Relaxed structures from a DFT study of the reaction Hf* + WCl6(g) → [1 W in Hf's place, with 2 Cl adsorbed]* + HfCl4(g) at a top Hf atom (originally bonded to 5 O) on bare amorphous HfO2

They can include metastable forms and reference structures, such as a clean host or a free molecule. Learned potentials proposed many of the starting structures, and made any amorphous part.

A slab (Cl2H6Hf27O59W), relaxed in r2SCAN+rVV10 with the first 49 atoms held:
95
Lattice="11.0452 0 0 -0.3012 10.8186 0 0 0 30" pbc="T T F"
H 3.936 6.808 6
O 4.147 7.473 6.655
H 0.503 1.544 7.021
H 2.618 3.776 7.005
O 1.034 0.885 7.479
O 1.971 3.436 7.627
H 6.892 8.544 7.691
O 1.544 9.102 7.87
O 9.528 8.735 8.066
Hf 3.057 7.979 8.209
H 4.377 10.627 8.22
O 2.018 6.307 8.3
O 4.565 9.685 8.312
O 6.901 8.257 8.61
Hf -0.088 9.996 8.559
O 10.165 4.413 8.75
Hf 2.333 1.742 8.914
O 4.261 1.958 8.916
Hf 1.026 4.792 8.981
H 6.879 6.044 8.958
O 9.872 0.572 9.287
O 6.962 5.309 9.578
O 7.571 2.533 9.751
Hf 8.725 8.243 9.782
O 1.72 0.124 9.932
Hf 5.617 9.168 10.042
O 1.548 3.061 10.13
Hf 8.717 4.309 10.109
O 3.958 7.954 10.117
Hf 5.618 2.347 10.356
O 9.403 6.454 10.389
O 10.53 9.066 10.431
O 5.564 0.263 10.567
Hf 8.797 1.012 10.78
O 7.66 9.826 10.836
O 0.983 5.385 10.872
O 5.046 4.194 10.951
O 6.887 7.56 10.973
O 9.74 2.813 11.216
Hf 6.206 5.764 11.69
O 1.466 8.172 11.661
Hf 0.733 10.249 11.7
Hf -0.152 6.857 11.828
Hf 0.517 3.438 11.92
O 7.726 4.499 11.956
O 4.279 2.079 12.061
O 6.846 1.814 12.203
Hf 3.387 7.977 12.179
O 5.192 9.052 12.168
O 9.982 0.166 12.259
O 1.066 1.441 12.392
O 4.164 6.133 12.379
Hf 5.199 0.327 12.643
O 10.349 5.037 12.618
O 2.866 10.164 12.587
O 9.358 8.142 12.697
Hf 4.003 3.98 12.761
Hf 7.35 8.698 12.753
O 2.029 4.096 13.122
O 6.786 6.852 13.418
Hf 7.511 3.154 13.622
O 5.789 4.367 13.688
O 0.522 9.857 13.743
O 6.598 10.429 13.654
O 0.29 6.95 13.88
Hf 10.745 0.993 13.983
O 10.936 3.053 14.036
O 8.764 1.626 14.337
O 3.304 8.26 14.355
O 4.333 0.697 14.459
O 8.448 4.718 14.644
Hf 10.45 5.234 14.651
Hf 10.162 8.488 14.658
Hf 2.39 10.268 14.679
O 3.69 3.462 14.78
O 8.038 8.695 14.812
Hf 1.746 3.191 14.979
O 1.566 1.164 15.177
O 6.349 2.383 15.227
Hf 7.507 6.504 15.279
Hf 7.758 10.753 15.252
O 9.743 10.445 15.399
O 9.492 6.796 15.681
Hf 5.253 3.965 15.933
O 0.813 4.589 15.915
O 3.908 6.047 15.902
O 5.779 7.918 15.861
W 4.056 7.794 16.05
Hf 5.146 0.874 16.315
O 3.694 9.916 16.318
Cl 1.032 8.685 16.405
O 6.527 5.36 16.494
O 6.871 0.097 16.768
O 4.641 2.553 17.198
Cl 3.748 7.767 18.318

A slab (Cl2H6Hf27O59W), relaxed in r2SCAN+rVV10 with the first 49 atoms held:
95
Lattice="11.0452 0 0 -0.3012 10.8186 0 0 0 30" pbc="T T F"
H 3.936 6.808 6
O 4.147 7.473 6.655
H 0.503 1.544 7.021
H 2.618 3.776 7.005
O 1.034 0.885 7.479
O 1.971 3.436 7.627
H 6.892 8.544 7.691
O 1.544 9.102 7.87
O 9.528 8.735 8.066
Hf 3.057 7.979 8.209
H 4.377 10.627 8.22
O 2.018 6.307 8.3
O 4.565 9.685 8.312
O 6.901 8.257 8.61
Hf -0.088 9.996 8.559
O 10.165 4.413 8.75
Hf 2.333 1.742 8.914
O 4.261 1.958 8.916
Hf 1.026 4.792 8.981
H 6.879 6.044 8.958
O 9.872 0.572 9.287
O 6.962 5.309 9.578
O 7.571 2.533 9.751
Hf 8.725 8.243 9.782
O 1.72 0.124 9.932
Hf 5.617 9.168 10.042
O 1.548 3.061 10.13
Hf 8.717 4.309 10.109
O 3.958 7.954 10.117
Hf 5.618 2.347 10.356
O 9.403 6.454 10.389
O 10.53 9.066 10.431
O 5.564 0.263 10.567
Hf 8.797 1.012 10.78
O 7.66 9.826 10.836
O 0.983 5.385 10.872
O 5.046 4.194 10.951
O 6.887 7.56 10.973
O 9.74 2.813 11.216
Hf 6.206 5.764 11.69
O 1.466 8.172 11.661
Hf 0.733 10.249 11.7
Hf -0.152 6.857 11.828
Hf 0.517 3.438 11.92
O 7.726 4.499 11.956
O 4.279 2.079 12.061
O 6.846 1.814 12.203
Hf 3.387 7.977 12.179
O 5.192 9.052 12.168
O 9.972 0.16 12.263
O 4.159 6.14 12.336
O 0.981 1.491 12.372
Hf 5.162 0.311 12.635
O 10.328 5.032 12.627
O 2.862 10.154 12.579
O 9.327 8.097 12.727
Hf 7.325 8.706 12.742
Hf 3.981 3.961 12.796
O 2.019 4.071 13.179
O 6.71 6.872 13.422
Hf 7.516 3.115 13.587
O 5.799 4.341 13.64
O 6.663 10.453 13.562
O 0.48 9.853 13.76
O 0.343 6.97 13.869
Hf 10.743 1.01 14.003
O 8.793 1.656 14.322
O -0.058 3.138 14.345
O 2.976 8.087 14.372
O 4.493 0.404 14.514
O 8.46 4.709 14.643
Hf 10.47 5.224 14.593
Hf 10.09 8.532 14.644
O 3.762 3.02 14.74
Hf 2.403 10.246 14.832
O 7.916 8.657 14.87
O 1.574 1.142 15.007
O 3.823 5.514 15.03
O 6.427 2.385 15.184
Hf 1.845 3.114 15.213
Hf 7.558 6.453 15.187
Hf 7.65 10.814 15.239
O 9.648 10.441 15.375
W 2.552 6.638 15.542
O 9.531 6.777 15.63
O 1.235 5.25 15.658
Hf 5.292 3.981 15.815
Hf 5 0.96 16.418
O 6.34 5.604 16.381
Cl 0.839 8.58 16.461
O 3.162 10.566 16.632
O 6.694 0.006 16.709
O 3.115 6.976 17.096
O 4.839 2.758 17.245
Cl 1.596 2.975 17.563

A slab (Cl2H6Hf27O59W), relaxed in r2SCAN+rVV10 with the first 49 atoms held:
95
Lattice="11.0452 0 0 -0.3012 10.8186 0 0 0 30" pbc="T T F"
H 3.936 6.808 6
O 4.147 7.473 6.655
H 0.503 1.544 7.021
H 2.618 3.776 7.005
O 1.034 0.885 7.479
O 1.971 3.436 7.627
H 6.892 8.544 7.691
O 1.544 9.102 7.87
O 9.528 8.735 8.066
Hf 3.057 7.979 8.209
H 4.377 10.627 8.22
O 2.018 6.307 8.3
O 4.565 9.685 8.312
O 6.901 8.257 8.61
Hf -0.088 9.996 8.559
O 10.165 4.413 8.75
Hf 2.333 1.742 8.914
O 4.261 1.958 8.916
Hf 1.026 4.792 8.981
H 6.879 6.044 8.958
O 9.872 0.572 9.287
O 6.962 5.309 9.578
O 7.571 2.533 9.751
Hf 8.725 8.243 9.782
O 1.72 0.124 9.932
Hf 5.617 9.168 10.042
O 1.548 3.061 10.13
Hf 8.717 4.309 10.109
O 3.958 7.954 10.117
Hf 5.618 2.347 10.356
O 9.403 6.454 10.389
O 10.53 9.066 10.431
O 5.564 0.263 10.567
Hf 8.797 1.012 10.78
O 7.66 9.826 10.836
O 0.983 5.385 10.872
O 5.046 4.194 10.951
O 6.887 7.56 10.973
O 9.74 2.813 11.216
Hf 6.206 5.764 11.69
O 1.466 8.172 11.661
Hf 0.733 10.249 11.7
Hf -0.152 6.857 11.828
Hf 0.517 3.438 11.92
O 7.726 4.499 11.956
O 4.279 2.079 12.061
O 6.846 1.814 12.203
Hf 3.387 7.977 12.179
O 5.192 9.052 12.168
O 9.949 0.157 12.253
O 4.152 6.136 12.336
O 1.025 1.451 12.362
O 10.343 5.043 12.613
O 2.842 10.217 12.595
Hf 5.183 0.299 12.673
Hf 4.004 3.967 12.739
O 9.408 8.121 12.839
Hf 7.398 8.704 12.753
O 2.039 4.106 13.144
O 6.79 6.885 13.414
Hf 7.518 3.16 13.614
O 5.77 4.466 13.615
O 6.669 10.414 13.625
O 0.49 9.891 13.7
O 0.412 6.894 13.889
Hf 10.69 0.992 13.966
O 10.925 3.049 14.018
O 3.175 8.203 14.269
O 8.716 1.599 14.386
O 4.459 0.386 14.615
Hf 10.526 5.19 14.641
O 3.78 3.147 14.716
O 8.497 4.722 14.659
Hf 2.289 10.224 14.691
Hf 10.367 8.468 14.777
Hf 1.797 3.127 14.942
O 7.975 8.629 14.948
O 1.488 1.14 15.073
O 6.351 2.651 15.194
Hf 7.678 6.528 15.185
Hf 7.729 10.699 15.295
O 9.748 10.402 15.41
O 3.542 5.756 15.553
O 9.66 6.777 15.721
Hf 5.143 4.363 15.801
O 1.294 8.694 15.789
O 0.858 4.509 15.899
W 2.831 7.374 15.998
Hf 5.174 1.367 16.289
O 6.377 5.81 16.372
O 6.768 0.312 16.702
O 4.085 8.166 16.805
O 4.804 3.087 17.219
Cl 3.229 0.149 17.279
Cl 1.637 6.668 17.823

A slab (Cl2H6Hf27O59W), relaxed in r2SCAN+rVV10 with the first 49 atoms held:
95
Lattice="11.0452 0 0 -0.3012 10.8186 0 0 0 30" pbc="T T F"
H 3.936 6.808 6
O 4.147 7.473 6.655
H 0.503 1.544 7.021
H 2.618 3.776 7.005
O 1.034 0.885 7.479
O 1.971 3.436 7.627
H 6.892 8.544 7.691
O 1.544 9.102 7.87
O 9.528 8.735 8.066
Hf 3.057 7.979 8.209
H 4.377 10.627 8.22
O 2.018 6.307 8.3
O 4.565 9.685 8.312
O 6.901 8.257 8.61
Hf -0.088 9.996 8.559
O 10.165 4.413 8.75
Hf 2.333 1.742 8.914
O 4.261 1.958 8.916
Hf 1.026 4.792 8.981
H 6.879 6.044 8.958
O 9.872 0.572 9.287
O 6.962 5.309 9.578
O 7.571 2.533 9.751
Hf 8.725 8.243 9.782
O 1.72 0.124 9.932
Hf 5.617 9.168 10.042
O 1.548 3.061 10.13
Hf 8.717 4.309 10.109
O 3.958 7.954 10.117
Hf 5.618 2.347 10.356
O 9.403 6.454 10.389
O 10.53 9.066 10.431
O 5.564 0.263 10.567
Hf 8.797 1.012 10.78
O 7.66 9.826 10.836
O 0.983 5.385 10.872
O 5.046 4.194 10.951
O 6.887 7.56 10.973
O 9.74 2.813 11.216
Hf 6.206 5.764 11.69
O 1.466 8.172 11.661
Hf 0.733 10.249 11.7
Hf -0.152 6.857 11.828
Hf 0.517 3.438 11.92
O 7.726 4.499 11.956
O 4.279 2.079 12.061
O 6.846 1.814 12.203
Hf 3.387 7.977 12.179
O 5.192 9.052 12.168
O 9.972 0.161 12.263
O 4.16 6.139 12.336
O 0.981 1.491 12.373
Hf 5.161 0.311 12.635
O 10.328 5.033 12.627
O 2.862 10.155 12.578
O 9.327 8.096 12.727
Hf 7.325 8.705 12.742
Hf 3.981 3.961 12.796
O 2.018 4.071 13.18
O 6.71 6.872 13.422
Hf 7.516 3.115 13.587
O 5.799 4.339 13.641
O 6.662 10.453 13.562
O 0.48 9.853 13.76
O 0.345 6.97 13.87
Hf 10.743 1.01 14.003
O 8.793 1.657 14.323
O -0.057 3.139 14.346
O 2.976 8.087 14.368
O 4.492 0.402 14.514
O 8.461 4.709 14.643
Hf 10.471 5.225 14.594
Hf 10.089 8.532 14.645
O 3.762 3.019 14.739
Hf 2.401 10.245 14.831
O 7.916 8.657 14.87
O 1.573 1.142 15.007
O 3.822 5.513 15.029
O 6.427 2.383 15.184
Hf 1.846 3.115 15.213
Hf 7.558 6.452 15.187
Hf 7.649 10.814 15.239
O 9.647 10.441 15.375
W 2.552 6.639 15.538
O 9.531 6.777 15.63
O 1.235 5.251 15.659
Hf 5.292 3.979 15.815
Hf 4.998 0.956 16.419
O 6.34 5.601 16.38
Cl 0.839 8.58 16.46
O 3.159 10.563 16.632
O 6.692 0.001 16.708
O 3.118 6.984 17.09
O 4.84 2.754 17.245
Cl 1.599 2.976 17.564

A slab (Cl2H6Hf27O59W), relaxed in r2SCAN+rVV10 with the first 49 atoms held:
95
Lattice="11.0452 0 0 -0.3012 10.8186 0 0 0 30" pbc="T T F"
H 3.936 6.808 6
O 4.147 7.473 6.655
H 0.503 1.544 7.021
H 2.618 3.776 7.005
O 1.034 0.885 7.479
O 1.971 3.436 7.627
H 6.892 8.544 7.691
O 1.544 9.102 7.87
O 9.528 8.735 8.066
Hf 3.057 7.979 8.209
H 4.377 10.627 8.22
O 2.018 6.307 8.3
O 4.565 9.685 8.312
O 6.901 8.257 8.61
Hf -0.088 9.996 8.559
O 10.165 4.413 8.75
Hf 2.333 1.742 8.914
O 4.261 1.958 8.916
Hf 1.026 4.792 8.981
H 6.879 6.044 8.958
O 9.872 0.572 9.287
O 6.962 5.309 9.578
O 7.571 2.533 9.751
Hf 8.725 8.243 9.782
O 1.72 0.124 9.932
Hf 5.617 9.168 10.042
O 1.548 3.061 10.13
Hf 8.717 4.309 10.109
O 3.958 7.954 10.117
Hf 5.618 2.347 10.356
O 9.403 6.454 10.389
O 10.53 9.066 10.431
O 5.564 0.263 10.567
Hf 8.797 1.012 10.78
O 7.66 9.826 10.836
O 0.983 5.385 10.872
O 5.046 4.194 10.951
O 6.887 7.56 10.973
O 9.74 2.813 11.216
Hf 6.206 5.764 11.69
O 1.466 8.172 11.661
Hf 0.733 10.249 11.7
Hf -0.152 6.857 11.828
Hf 0.517 3.438 11.92
O 7.726 4.499 11.956
O 4.279 2.079 12.061
O 6.846 1.814 12.203
Hf 3.387 7.977 12.179
O 5.192 9.052 12.168
O 9.94 0.167 12.283
O 4.152 6.133 12.295
O 0.966 1.487 12.37
O 10.307 5.014 12.604
O 2.83 10.174 12.601
Hf 5.157 0.306 12.677
Hf 7.378 8.715 12.744
Hf 3.961 3.977 12.772
O 9.39 8.086 12.811
O 2.004 4.058 13.188
O 6.764 6.893 13.414
Hf 7.503 3.142 13.59
O 5.771 4.426 13.612
O 6.665 10.436 13.604
O 0.48 9.889 13.7
O 0.436 6.877 13.837
Hf 10.738 1.018 14.007
O -0.071 3.113 14.344
O 3.096 8.092 14.28
O 8.755 1.633 14.366
O 4.434 0.308 14.597
Hf 10.459 5.179 14.573
O 3.773 3.024 14.734
O 8.444 4.73 14.655
Hf 10.297 8.503 14.748
Hf 2.297 10.077 14.726
O 7.961 8.655 14.931
O 1.596 1.109 15.005
O 6.341 2.561 15.145
O 3.651 5.621 15.087
Hf 1.853 3.101 15.209
Hf 7.631 6.544 15.184
Hf 7.723 10.746 15.264
O 9.743 10.423 15.409
W 2.278 6.787 15.546
O 1.145 5.228 15.698
O 9.625 6.769 15.657
O 1.094 8.481 15.724
Hf 5.179 4.303 15.753
Hf 5.135 1.308 16.272
O 6.333 5.803 16.364
O 6.754 0.281 16.678
O 2.804 7.063 17.123
O 4.866 3.025 17.195
Cl 3.099 10.47 17.191
Cl 1.648 2.941 17.561

A slab (Cl2H6Hf27O59W), relaxed in r2SCAN+rVV10 with the first 49 atoms held:
95
Lattice="11.0452 0 0 -0.3012 10.8186 0 0 0 30" pbc="T T F"
H 3.936 6.808 6
O 4.147 7.473 6.655
H 0.503 1.544 7.021
H 2.618 3.776 7.005
O 1.034 0.885 7.479
O 1.971 3.436 7.627
H 6.892 8.544 7.691
O 1.544 9.102 7.87
O 9.528 8.735 8.066
Hf 3.057 7.979 8.209
H 4.377 10.627 8.22
O 2.018 6.307 8.3
O 4.565 9.685 8.312
O 6.901 8.257 8.61
Hf -0.088 9.996 8.559
O 10.165 4.413 8.75
Hf 2.333 1.742 8.914
O 4.261 1.958 8.916
Hf 1.026 4.792 8.981
H 6.879 6.044 8.958
O 9.872 0.572 9.287
O 6.962 5.309 9.578
O 7.571 2.533 9.751
Hf 8.725 8.243 9.782
O 1.72 0.124 9.932
Hf 5.617 9.168 10.042
O 1.548 3.061 10.13
Hf 8.717 4.309 10.109
O 3.958 7.954 10.117
Hf 5.618 2.347 10.356
O 9.403 6.454 10.389
O 10.53 9.066 10.431
O 5.564 0.263 10.567
Hf 8.797 1.012 10.78
O 7.66 9.826 10.836
O 0.983 5.385 10.872
O 5.046 4.194 10.951
O 6.887 7.56 10.973
O 9.74 2.813 11.216
Hf 6.206 5.764 11.69
O 1.466 8.172 11.661
Hf 0.733 10.249 11.7
Hf -0.152 6.857 11.828
Hf 0.517 3.438 11.92
O 7.726 4.499 11.956
O 4.279 2.079 12.061
O 6.846 1.814 12.203
Hf 3.387 7.977 12.179
O 5.192 9.052 12.168
O 9.992 0.166 12.241
O 1.059 1.455 12.369
O 4.174 6.158 12.422
O 10.356 5.039 12.617
O 2.841 10.182 12.632
Hf 5.189 0.312 12.677
O 9.362 8.152 12.681
Hf 7.364 8.693 12.74
Hf 4.026 3.941 12.787
O 2.061 4.123 13.142
O 6.84 6.831 13.389
Hf 7.552 3.164 13.592
O 6.645 10.441 13.594
O 5.804 4.385 13.674
O 0.507 9.867 13.734
O 0.29 6.965 13.872
Hf 10.731 1.019 13.962
O -0.083 3.073 14.036
O 8.776 1.645 14.313
O 3.234 8.283 14.425
O 4.438 0.335 14.633
O 8.477 4.714 14.637
O 3.773 3.113 14.726
Hf 10.475 5.24 14.653
Hf 10.138 8.501 14.653
Hf 2.274 10.27 14.739
O 8.029 8.705 14.811
Hf 1.796 3.203 14.969
O 1.525 1.178 15.114
O 6.389 2.366 15.146
Hf 7.733 10.773 15.231
Hf 7.538 6.523 15.273
O 9.713 10.472 15.364
O 3.863 5.566 15.67
O 9.512 6.808 15.677
W 4.078 7.342 15.821
O 5.796 7.761 15.757
Hf 5.312 4.051 15.864
O 0.866 4.619 15.895
Hf 5.245 1.111 16.367
Cl 0.901 8.732 16.394
O 6.611 5.35 16.512
O 6.858 0.113 16.77
O 4.9 2.794 17.288
Cl 3.019 10.755 17.323
O 3.547 7.801 17.365
